Relaxed structures from a DFT study of Bi on Se's site in free-standing monolayer 2H-MoSe2

They can include metastable forms and reference structures, such as a clean host or a free molecule. Learned potentials proposed many of the starting structures, and made any amorphous part.

A slab (BiMo36Se71, charge +2, net moment 1 μB), relaxed in HSE06:
108
Lattice="19.6876 0 0 -9.8438 17.05 0 0 0 19" pbc="T T F"
Se 0 1.895 7.551
Se 3.284 1.905 7.588
Se 6.563 1.895 7.606
Se 9.84 1.898 7.605
Se 13.124 1.899 7.593
Se 16.407 1.903 7.574
Se -1.648 4.734 7.575
Se 1.649 4.726 7.584
Se 4.924 4.737 7.609
Se 8.205 4.738 7.608
Se 11.482 4.736 7.6
Se 14.76 4.74 7.599
Se -3.285 7.578 7.594
Se -0.001 7.575 7.599
Se 3.288 7.575 7.604
Se 6.565 7.574 7.606
Se 9.84 7.579 7.608
Se 13.124 7.581 7.601
Se -4.927 10.42 7.605
Se -1.64 10.42 7.598
Se 1.644 10.415 7.596
Se 4.924 10.417 7.604
Se 8.207 10.418 7.604
Se 11.484 10.416 7.606
Se -6.563 13.259 7.605
Se -3.284 13.259 7.602
Se -0.003 13.262 7.601
Se 3.286 13.261 7.595
Se 6.569 13.256 7.6
Se 9.844 13.257 7.606
Se -8.21 16.095 7.587
Se -4.927 16.105 7.606
Se -1.641 16.106 7.602
Se 1.641 16.102 7.596
Se 4.925 16.104 7.597
Se 8.217 16.1 7.58
Mo 0.004 0.04 9.215
Mo 3.261 0.012 9.246
Mo 13.125 0.007 9.246
Mo 16.43 0.01 9.234
Mo -1.614 2.828 9.209
Mo 1.607 2.818 9.217
Mo 14.772 2.84 9.243
Mo -3.279 5.681 9.244
Mo 0.002 5.659 9.238
Mo -1.647 8.523 9.248
Mo 1.646 14.206 9.249
Mo 4.928 14.207 9.248
Mo 6.56 -0.001 9.257
Mo 9.847 0 9.253
Mo 4.919 2.843 9.257
Mo 8.199 2.845 9.26
Mo 11.488 2.842 9.253
Mo 3.276 5.676 9.255
Mo 6.563 5.682 9.262
Mo 9.848 5.683 9.259
Mo 13.118 5.688 9.253
Mo -4.92 8.521 9.254
Mo 1.642 8.522 9.251
Mo 4.927 8.523 9.259
Mo 8.2 8.527 9.261
Mo 11.485 8.521 9.259
Mo -3.281 11.363 9.254
Mo 0.005 11.363 9.25
Mo 3.279 11.369 9.251
Mo 6.567 11.363 9.257
Mo 9.845 11.365 9.26
Mo 13.121 11.369 9.26
Mo -4.923 14.209 9.257
Mo -1.645 14.212 9.254
Mo 8.208 14.217 9.251
Mo 11.482 14.208 9.255
Se 3.261 1.889 10.901
Se 6.56 1.892 10.912
Se 9.846 1.895 10.907
Se 13.132 1.895 10.902
Se 16.426 1.889 10.89
Se -1.628 4.722 10.891
Se 1.621 4.718 10.898
Se 4.921 4.737 10.911
Se 8.207 4.737 10.914
Se 11.487 4.733 10.91
Se 14.763 4.737 10.897
Se -3.279 7.572 10.905
Se -0.003 7.567 10.892
Se 3.28 7.576 10.907
Se 6.563 7.576 10.915
Se 9.842 7.578 10.912
Se 13.128 7.578 10.91
Se -4.922 10.418 10.907
Se -1.636 10.417 10.903
Se 1.642 10.416 10.905
Se 4.919 10.422 10.907
Se 8.204 10.421 10.914
Se 11.485 10.415 10.913
Se -6.562 13.265 10.911
Se -3.281 13.258 10.908
Se 0.001 13.261 10.901
Se 3.286 13.265 10.903
Se 6.565 13.264 10.904
Se 9.841 13.26 10.908
Se -8.209 16.121 10.899
Se -4.933 16.108 10.902
Se -1.638 16.104 10.908
Se 1.646 16.101 10.901
Se 4.932 16.11 10.887
Se 8.21 16.128 10.894
Bi -0.002 1.895 11.449

A slab (BiMo36Se71, charge -1), relaxed in r2SCAN+rVV10:
108
Lattice="19.822 0 0 -9.911 17.1663 0 0 0 19" pbc="T T F"
Se 3.308 1.897 7.644
Se 6.608 1.904 7.633
Se 9.91 1.905 7.629
Se 13.213 1.903 7.628
Se 16.516 1.897 7.639
Se -1.644 4.777 7.639
Se 1.646 4.776 7.643
Se 4.953 4.766 7.635
Se 8.258 4.766 7.631
Se 11.563 4.766 7.629
Se 14.87 4.766 7.631
Se -3.301 7.632 7.629
Se 0.001 7.631 7.633
Se 3.303 7.632 7.631
Se 6.606 7.629 7.631
Se 9.911 7.629 7.63
Se 13.217 7.629 7.629
Se -4.954 10.491 7.629
Se -1.651 10.492 7.628
Se 1.652 10.492 7.628
Se 4.955 10.49 7.628
Se 8.26 10.491 7.63
Se 11.564 10.492 7.631
Se -6.603 13.352 7.633
Se -3.302 13.352 7.63
Se 0 13.351 7.628
Se 3.303 13.351 7.627
Se 6.605 13.351 7.629
Se 9.913 13.355 7.634
Se -8.248 16.215 7.645
Se -4.954 16.212 7.637
Se -1.652 16.211 7.63
Se 1.65 16.21 7.628
Se 4.955 16.21 7.632
Se 8.251 16.214 7.642
Se 0.001 1.907 7.708
Mo 1.68 2.877 9.306
Mo 4.964 2.858 9.291
Mo 8.261 2.858 9.288
Mo 11.561 2.857 9.285
Mo 14.859 2.857 9.285
Mo 18.143 2.878 9.303
Mo -3.305 5.73 9.286
Mo 0 5.74 9.302
Mo 3.305 5.731 9.29
Mo 6.608 5.722 9.288
Mo 9.911 5.72 9.286
Mo 13.215 5.721 9.285
Mo -4.954 8.585 9.285
Mo -1.65 8.59 9.287
Mo 1.652 8.59 9.288
Mo 4.955 8.586 9.287
Mo 8.259 8.583 9.286
Mo 11.564 8.583 9.286
Mo -6.603 11.443 9.288
Mo -3.301 11.445 9.286
Mo 0.001 11.446 9.285
Mo 3.303 11.445 9.285
Mo 6.605 11.443 9.286
Mo 9.912 11.443 9.287
Mo -8.251 14.299 9.29
Mo -4.949 14.302 9.291
Mo -1.649 14.303 9.286
Mo 1.65 14.303 9.284
Mo 4.95 14.301 9.286
Mo 8.253 14.299 9.288
Mo 9.911 17.135 9.306
Mo -6.592 17.158 9.307
Mo -3.298 17.162 9.291
Mo 0 17.163 9.286
Mo 3.298 17.161 9.286
Mo 6.594 17.157 9.301
Se 6.612 1.904 10.948
Se 9.913 1.904 10.943
Se 13.212 1.903 10.942
Se 4.956 4.769 10.944
Se 8.26 4.767 10.943
Se 11.564 4.766 10.941
Se 14.867 4.767 10.939
Se -3.303 7.633 10.943
Se 3.304 7.635 10.945
Se 6.607 7.63 10.943
Se 9.912 7.629 10.942
Se 13.216 7.628 10.941
Se -4.953 10.49 10.943
Se -1.65 10.494 10.943
Se 1.652 10.495 10.943
Se 4.955 10.492 10.942
Se 8.259 10.49 10.943
Se 11.564 10.49 10.943
Se -6.602 13.348 10.947
Se -3.298 13.348 10.945
Se 3.301 13.349 10.942
Se 6.603 13.349 10.944
Se 0.001 13.351 10.942
Se 9.911 13.351 10.943
Se -1.647 16.209 10.945
Se 1.649 16.209 10.942
Se 4.942 16.204 10.948
Se 3.316 1.903 10.963
Se 16.506 1.903 10.957
Se -1.654 4.782 10.959
Se 1.653 4.783 10.96
Se 0.001 7.646 10.95
Se -8.249 16.204 10.961
Se -4.941 16.204 10.954
Se 8.249 16.204 10.959
Bi -0.001 1.909 11.373

A slab (BiMo36Se71, charge -1), relaxed in HSE06:
108
Lattice="19.6876 0 0 -9.8438 17.05 0 0 0 19" pbc="T T F"
Se 6.564 1.891 7.637
Se 9.844 1.892 7.635
Se 13.124 1.891 7.637
Se 4.919 4.734 7.64
Se 8.202 4.734 7.635
Se 11.486 4.734 7.635
Se 14.769 4.734 7.641
Se -3.279 7.581 7.637
Se 0 7.579 7.643
Se 3.279 7.581 7.637
Se 6.56 7.578 7.635
Se 9.844 7.578 7.634
Se 13.127 7.578 7.635
Se -4.92 10.421 7.635
Se -1.639 10.422 7.636
Se 1.639 10.421 7.636
Se 4.919 10.421 7.635
Se 8.202 10.422 7.635
Se 11.486 10.422 7.635
Se -6.558 13.262 7.637
Se -3.279 13.262 7.636
Se 0 13.261 7.635
Se 3.279 13.262 7.636
Se 6.558 13.262 7.637
Se 9.844 13.265 7.64
Se -4.921 16.103 7.643
Se -1.639 16.101 7.636
Se 1.64 16.101 7.636
Se 4.921 16.103 7.643
Se 0 1.895 7.718
Se 3.285 1.885 7.65
Se 16.403 1.885 7.651
Se -1.634 4.744 7.651
Se 1.634 4.744 7.651
Se -8.194 16.104 7.651
Se 8.193 16.104 7.651
Mo 4.933 2.839 9.288
Mo 8.206 2.839 9.285
Mo 11.482 2.839 9.286
Mo 14.755 2.839 9.289
Mo 1.671 2.859 9.307
Mo 18.017 2.86 9.308
Mo -3.284 5.694 9.289
Mo 0 5.7 9.304
Mo 3.284 5.694 9.289
Mo 6.564 5.684 9.285
Mo 9.844 5.683 9.283
Mo 13.124 5.684 9.285
Mo -4.921 8.529 9.286
Mo -1.64 8.533 9.289
Mo 1.64 8.533 9.289
Mo 4.921 8.529 9.286
Mo 8.203 8.526 9.283
Mo 11.485 8.526 9.283
Mo -6.559 11.366 9.286
Mo -3.279 11.368 9.286
Mo 0 11.37 9.286
Mo 3.279 11.368 9.286
Mo 6.559 11.366 9.286
Mo 9.844 11.366 9.285
Mo -8.195 14.201 9.289
Mo -4.915 14.205 9.289
Mo -1.638 14.207 9.286
Mo 1.638 14.207 9.286
Mo 4.915 14.205 9.289
Mo 8.195 14.201 9.289
Mo -6.548 17.042 9.304
Mo -3.274 17.046 9.289
Mo 0 17.048 9.286
Mo 3.275 17.046 9.289
Mo 6.548 17.042 9.304
Mo 9.843 17.015 9.308
Se 6.569 1.892 10.938
Se 9.844 1.893 10.935
Se 13.119 1.892 10.939
Se 4.924 4.738 10.934
Se 8.204 4.736 10.933
Se 11.484 4.736 10.933
Se 14.764 4.738 10.934
Se -3.282 7.585 10.938
Se 0 7.595 10.944
Se 3.282 7.585 10.938
Se 6.563 7.579 10.933
Se 9.844 7.578 10.932
Se 13.125 7.579 10.933
Se -4.92 10.421 10.935
Se -1.64 10.425 10.938
Se 1.64 10.425 10.938
Se 4.92 10.421 10.935
Se 8.202 10.419 10.933
Se 11.485 10.419 10.933
Se -6.557 13.257 10.938
Se -3.277 13.259 10.938
Se 0 13.261 10.937
Se 3.277 13.259 10.938
Se 6.557 13.257 10.938
Se 9.844 13.259 10.934
Se -4.907 16.095 10.944
Se -1.636 16.1 10.938
Se 1.636 16.1 10.938
Se 4.907 16.094 10.944
Se 3.299 1.89 10.954
Se 16.389 1.891 10.954
Se -1.646 4.753 10.954
Se 1.646 4.753 10.954
Se -8.191 16.09 10.954
Se 8.191 16.09 10.954
Bi 0 1.894 11.366

A slab (BiMo36Se71, charge -2, net moment 1 μB), relaxed in r2SCAN+rVV10:
108
Lattice="19.822 0 0 -9.911 17.1663 0 0 0 19" pbc="T T F"
Se 3.305 1.897 7.644
Se 6.607 1.903 7.632
Se 9.911 1.905 7.631
Se 13.213 1.904 7.631
Se 16.516 1.897 7.642
Se -1.645 4.774 7.641
Se 1.644 4.773 7.644
Se 4.951 4.765 7.633
Se 8.257 4.766 7.631
Se 11.564 4.765 7.631
Se 14.871 4.765 7.634
Se -3.301 7.63 7.632
Se 0.001 7.629 7.636
Se 3.3 7.63 7.631
Se 6.604 7.628 7.631
Se 9.911 7.629 7.63
Se 13.216 7.629 7.63
Se -4.954 10.49 7.631
Se -1.652 10.491 7.631
Se 1.65 10.49 7.632
Se 4.955 10.491 7.631
Se 8.258 10.493 7.631
Se 11.563 10.491 7.63
Se -6.605 13.353 7.633
Se -3.303 13.35 7.631
Se 0 13.351 7.631
Se 3.302 13.352 7.631
Se 6.604 13.351 7.63
Se 9.911 13.356 7.634
Se -8.251 16.215 7.642
Se -4.955 16.212 7.636
Se -1.652 16.211 7.632
Se 1.651 16.21 7.631
Se 4.955 16.212 7.637
Se 8.249 16.216 7.643
Se 0 1.906 7.709
Mo 1.676 2.874 9.306
Mo 4.961 2.859 9.287
Mo 8.26 2.857 9.285
Mo 11.562 2.858 9.285
Mo 14.86 2.855 9.286
Mo 18.144 2.877 9.305
Mo -3.302 5.727 9.287
Mo -0.004 5.736 9.302
Mo 3.306 5.728 9.287
Mo 6.605 5.72 9.284
Mo 9.911 5.72 9.283
Mo 13.215 5.722 9.284
Mo -4.955 8.584 9.285
Mo -1.65 8.587 9.288
Mo 1.651 8.587 9.288
Mo 4.952 8.585 9.285
Mo 8.258 8.583 9.283
Mo 11.564 8.583 9.283
Mo -6.606 11.443 9.285
Mo -3.303 11.444 9.285
Mo -0.001 11.445 9.286
Mo 3.302 11.444 9.285
Mo 6.605 11.445 9.285
Mo 9.912 11.445 9.284
Mo -8.254 14.302 9.287
Mo -4.95 14.304 9.288
Mo -1.651 14.303 9.286
Mo 1.65 14.304 9.286
Mo 4.952 14.301 9.288
Mo 8.251 14.301 9.287
Mo 9.912 17.135 9.305
Mo -6.596 17.156 9.303
Mo -3.3 17.162 9.288
Mo 0 17.164 9.285
Mo 3.299 17.164 9.288
Mo 6.594 17.159 9.302
Se 6.61 1.904 10.942
Se 9.912 1.906 10.939
Se 13.21 1.905 10.943
Se 4.955 4.768 10.94
Se 8.258 4.767 10.937
Se 11.563 4.767 10.937
Se 14.867 4.767 10.937
Se -3.304 7.632 10.941
Se 0.001 7.643 10.948
Se 3.303 7.633 10.942
Se 6.606 7.628 10.937
Se 9.911 7.629 10.936
Se 13.214 7.629 10.938
Se -4.955 10.49 10.939
Se -1.653 10.494 10.941
Se 1.651 10.493 10.941
Se 4.955 10.491 10.939
Se 8.258 10.491 10.937
Se 11.563 10.489 10.938
Se -6.605 13.35 10.941
Se -3.301 13.348 10.941
Se 3.3 13.35 10.941
Se 6.604 13.348 10.943
Se 0 13.351 10.941
Se 9.91 13.352 10.938
Se -4.943 16.205 10.949
Se -1.649 16.21 10.941
Se 1.648 16.209 10.941
Se 4.943 16.204 10.947
Se 3.315 1.902 10.957
Se 16.507 1.902 10.958
Se -1.655 4.78 10.959
Se 1.653 4.78 10.956
Se -8.25 16.203 10.959
Se 8.249 16.205 10.957
Bi -0.001 1.906 11.37

A slab (BiMo36Se71, charge +1, net moment 2 μB), relaxed in rev-vdW-DF2:
108
Lattice="19.8217 0 0 -9.9108 17.1661 0 0 0 19" pbc="T T F"
Se 0.001 1.908 7.541
Se 3.302 1.916 7.565
Se 6.608 1.911 7.578
Se 9.91 1.91 7.579
Se 13.213 1.911 7.574
Se 16.521 1.917 7.562
Se -1.658 4.764 7.563
Se 1.659 4.763 7.565
Se 4.959 4.77 7.581
Se 8.26 4.769 7.578
Se 11.561 4.77 7.576
Se 14.863 4.771 7.577
Se -3.307 7.63 7.575
Se 0 7.625 7.581
Se 3.308 7.629 7.577
Se 6.609 7.629 7.578
Se 9.91 7.629 7.579
Se 13.212 7.63 7.576
Se -4.958 10.489 7.579
Se -1.653 10.489 7.575
Se 1.653 10.489 7.575
Se 4.958 10.489 7.579
Se 8.26 10.488 7.576
Se 11.562 10.488 7.576
Se -6.609 13.348 7.576
Se 6.61 13.348 7.574
Se 9.912 13.346 7.578
Se -3.306 13.351 7.576
Se 0 13.352 7.578
Se 3.306 13.351 7.574
Se -8.267 16.209 7.564
Se -4.96 16.215 7.582
Se -1.654 16.214 7.576
Se 1.652 16.214 7.574
Se 4.96 16.215 7.578
Se 8.27 16.209 7.562
Mo 0 0.036 9.223
Mo 3.283 0.012 9.244
Mo 9.911 0 9.249
Mo 13.215 0.004 9.248
Mo 16.539 0.012 9.24
Mo -1.621 2.844 9.222
Mo 1.621 2.844 9.224
Mo 14.871 2.861 9.246
Mo -3.302 5.72 9.247
Mo 0 5.7 9.243
Mo 3.302 5.719 9.249
Mo -1.655 8.581 9.249
Mo -3.304 11.444 9.25
Mo 0 11.441 9.249
Mo 3.304 11.444 9.249
Mo -8.261 14.308 9.248
Mo -1.655 14.307 9.249
Mo 1.655 14.307 9.248
Mo 4.96 14.303 9.248
Mo 8.261 14.308 9.246
Mo 6.607 0.004 9.251
Mo 4.951 2.861 9.25
Mo 8.257 2.864 9.253
Mo 11.564 2.864 9.251
Mo 6.611 5.724 9.253
Mo 9.911 5.721 9.252
Mo 13.21 5.724 9.251
Mo 1.655 8.581 9.25
Mo 4.958 8.58 9.253
Mo 8.259 8.583 9.252
Mo 11.563 8.583 9.252
Mo 14.864 8.58 9.252
Mo 6.611 11.444 9.251
Mo 9.911 11.439 9.251
Mo 13.211 11.443 9.252
Mo -4.959 14.303 9.25
Se 3.286 1.904 10.92
Se 6.605 1.908 10.926
Se 9.912 1.907 10.924
Se 13.217 1.908 10.922
Se 16.534 1.904 10.916
Se -1.642 4.757 10.916
Se 1.64 4.757 10.919
Se 4.958 4.771 10.923
Se 8.261 4.769 10.928
Se 11.562 4.769 10.926
Se 14.864 4.77 10.92
Se -3.304 7.627 10.924
Se -0.001 7.621 10.915
Se 3.303 7.628 10.925
Se 6.609 7.63 10.928
Se 9.911 7.629 10.925
Se 13.213 7.63 10.926
Se -4.956 10.49 10.924
Se -1.651 10.489 10.923
Se 1.652 10.49 10.923
Se 4.956 10.491 10.924
Se 8.259 10.489 10.927
Se 11.562 10.488 10.927
Se 9.911 13.348 10.921
Se -6.609 13.352 10.925
Se -3.304 13.352 10.924
Se 0.001 13.352 10.919
Se 3.306 13.353 10.922
Se 6.609 13.353 10.923
Se -8.265 16.228 10.918
Se -4.963 16.217 10.916
Se -1.652 16.213 10.924
Se 1.654 16.213 10.922
Se 4.964 16.217 10.912
Se 8.264 16.228 10.916
Bi 0.002 1.908 11.459

A slab (BiMo36Se71, net moment 1 μB), relaxed in rev-vdW-DF2:
108
Lattice="19.8217 0 0 -9.9108 17.1661 0 0 0 19" pbc="T T F"
Se 0.007 1.916 7.613
Se 3.315 1.911 7.587
Se 6.614 1.907 7.584
Se 9.911 1.906 7.583
Se 13.207 1.906 7.581
Se 16.505 1.906 7.573
Se -1.643 4.751 7.605
Se 1.658 4.768 7.595
Se 4.964 4.773 7.585
Se 8.265 4.771 7.584
Se 11.566 4.771 7.586
Se 14.87 4.769 7.593
Se -3.301 7.621 7.598
Se 0 7.619 7.6
Se 3.305 7.631 7.588
Se 6.611 7.634 7.586
Se 9.916 7.634 7.589
Se 13.218 7.631 7.594
Se -4.957 10.49 7.597
Se -1.655 10.484 7.595
Se 1.649 10.487 7.588
Se 4.956 10.491 7.587
Se 8.263 10.495 7.589
Se 11.565 10.496 7.595
Se -3.309 13.35 7.594
Se -0.005 13.346 7.588
Se 3.299 13.347 7.583
Se 6.605 13.349 7.584
Se -6.613 13.358 7.598
Se 9.913 13.359 7.596
Se -8.267 16.23 7.602
Se -4.959 16.215 7.596
Se -1.654 16.209 7.585
Se 1.646 16.208 7.581
Se 4.949 16.209 7.585
Se 8.254 16.209 7.577
Mo 3.313 0.023 9.271
Mo 6.612 0.001 9.261
Mo 13.205 -0.002 9.254
Mo 16.514 0.005 9.257
Mo 19.781 0.021 9.25
Mo 18.149 2.81 9.258
Mo 1.677 2.858 9.275
Mo 4.969 2.866 9.257
Mo 8.264 2.863 9.257
Mo 11.561 2.861 9.257
Mo 14.859 2.853 9.256
Mo 0.017 5.715 9.275
Mo 3.315 5.726 9.26
Mo 6.616 5.726 9.258
Mo 9.914 5.724 9.259
Mo 13.214 5.721 9.263
Mo 16.521 5.713 9.269
Mo -4.953 8.581 9.27
Mo -1.651 8.578 9.27
Mo 1.654 8.583 9.264
Mo 4.959 8.585 9.26
Mo 8.262 8.587 9.26
Mo 11.565 8.586 9.265
Mo -6.608 11.449 9.27
Mo -3.304 11.443 9.267
Mo -0.001 11.441 9.263
Mo 3.302 11.443 9.259
Mo 6.607 11.445 9.26
Mo 9.91 11.448 9.266
Mo -8.262 14.316 9.27
Mo -4.957 14.308 9.269
Mo -1.653 14.304 9.262
Mo 1.649 14.303 9.257
Mo 4.95 14.3 9.257
Mo 8.25 14.309 9.26
Mo -0.001 17.164 9.256
Se 6.616 1.909 10.932
Se 9.911 1.906 10.929
Se 13.207 1.902 10.93
Se 16.497 1.889 10.945
Se -1.638 4.739 10.934
Se 1.67 4.772 10.948
Se 4.968 4.773 10.93
Se 8.264 4.769 10.931
Se 11.562 4.766 10.933
Se 14.863 4.76 10.934
Se -3.3 7.621 10.943
Se 0.005 7.629 10.94
Se 3.309 7.632 10.934
Se 6.611 7.632 10.932
Se 9.912 7.63 10.934
Se 13.214 7.627 10.938
Se -4.955 10.491 10.941
Se -1.651 10.489 10.939
Se 1.653 10.49 10.935
Se 4.955 10.491 10.932
Se 8.258 10.492 10.935
Se 11.561 10.493 10.939
Se 3.299 13.35 10.931
Se -6.611 13.36 10.943
Se -3.303 13.352 10.938
Se 0 13.351 10.933
Se 6.6 13.351 10.933
Se 9.905 13.358 10.936
Se -8.27 16.248 10.931
Se -4.949 16.216 10.938
Se -1.65 16.212 10.933
Se 1.648 16.21 10.929
Se 4.946 16.209 10.925
Se 8.236 16.22 10.939
Se 3.33 1.915 10.951
Bi 0.016 1.922 11.427

A slab (BiMo36Se71, charge -1), relaxed in rev-vdW-DF2:
108
Lattice="19.8217 0 0 -9.9108 17.1661 0 0 0 19" pbc="T T F"
Se 3.304 1.899 7.625
Se 6.607 1.903 7.609
Se 9.909 1.905 7.604
Se 13.213 1.903 7.604
Se 16.518 1.898 7.619
Se -1.644 4.775 7.619
Se 1.645 4.774 7.624
Se 4.951 4.766 7.611
Se 8.256 4.766 7.606
Se 11.563 4.766 7.603
Se 14.87 4.766 7.606
Se -3.3 7.633 7.604
Se 0.001 7.631 7.61
Se 3.301 7.632 7.606
Se 6.604 7.629 7.605
Se 9.91 7.629 7.604
Se 13.217 7.63 7.603
Se -4.953 10.493 7.604
Se -1.65 10.493 7.604
Se 1.651 10.493 7.603
Se 4.953 10.492 7.603
Se 8.258 10.493 7.604
Se 11.564 10.494 7.605
Se -6.603 13.354 7.608
Se -3.302 13.353 7.606
Se -0.001 13.352 7.603
Se 3.301 13.352 7.603
Se 6.604 13.353 7.605
Se 9.912 13.357 7.609
Se -8.251 16.217 7.626
Se -4.955 16.213 7.614
Se -1.653 16.21 7.606
Se 1.65 16.21 7.603
Se 4.955 16.211 7.609
Se 8.252 16.216 7.622
Se 0.001 1.908 7.688
Mo 1.676 2.876 9.304
Mo 4.964 2.859 9.283
Mo 8.261 2.858 9.278
Mo 11.56 2.857 9.275
Mo 14.857 2.857 9.276
Mo 18.145 2.877 9.301
Mo -3.305 5.732 9.277
Mo -0.001 5.742 9.296
Mo 3.305 5.732 9.281
Mo 6.607 5.722 9.277
Mo 9.91 5.721 9.275
Mo 13.214 5.722 9.274
Mo -4.953 8.587 9.275
Mo -1.651 8.592 9.279
Mo 1.651 8.592 9.279
Mo 4.954 8.587 9.277
Mo 8.258 8.584 9.275
Mo 11.564 8.584 9.274
Mo -6.603 11.444 9.277
Mo -3.301 11.446 9.277
Mo 0 11.448 9.276
Mo 3.301 11.446 9.275
Mo 6.604 11.444 9.276
Mo 9.911 11.445 9.277
Mo -8.251 14.3 9.282
Mo -4.948 14.302 9.282
Mo -1.649 14.304 9.278
Mo 1.649 14.303 9.276
Mo 4.948 14.302 9.278
Mo 8.252 14.3 9.28
Mo 9.91 17.139 9.304
Mo -6.591 17.158 9.301
Mo -3.298 17.162 9.282
Mo -0.001 17.163 9.277
Mo 3.297 17.161 9.277
Mo 6.592 17.157 9.295
Se 9.912 1.905 10.949
Se 13.21 1.904 10.949
Se 8.259 4.768 10.948
Se 11.563 4.767 10.945
Se 14.866 4.768 10.945
Se -3.303 7.635 10.95
Se 6.606 7.631 10.947
Se 9.911 7.629 10.945
Se 13.215 7.63 10.945
Se -4.953 10.491 10.949
Se 4.953 10.493 10.948
Se 8.258 10.491 10.947
Se 11.564 10.49 10.947
Se 3.299 13.35 10.949
Se 9.91 13.351 10.949
Se 1.648 16.209 10.949
Se 3.318 1.903 10.972
Se 6.613 1.904 10.954
Se 16.503 1.903 10.966
Se -1.655 4.785 10.967
Se 1.653 4.786 10.969
Se 4.955 4.77 10.95
Se 0 7.649 10.958
Se 3.303 7.637 10.952
Se -1.651 10.496 10.95
Se 1.652 10.497 10.95
Se -6.602 13.348 10.953
Se -3.298 13.349 10.952
Se 6.601 13.349 10.95
Se 0.001 13.351 10.95
Se -8.248 16.204 10.969
Se -4.94 16.204 10.962
Se -1.647 16.209 10.952
Se 4.94 16.203 10.956
Se 8.246 16.203 10.968
Bi -0.002 1.909 11.397
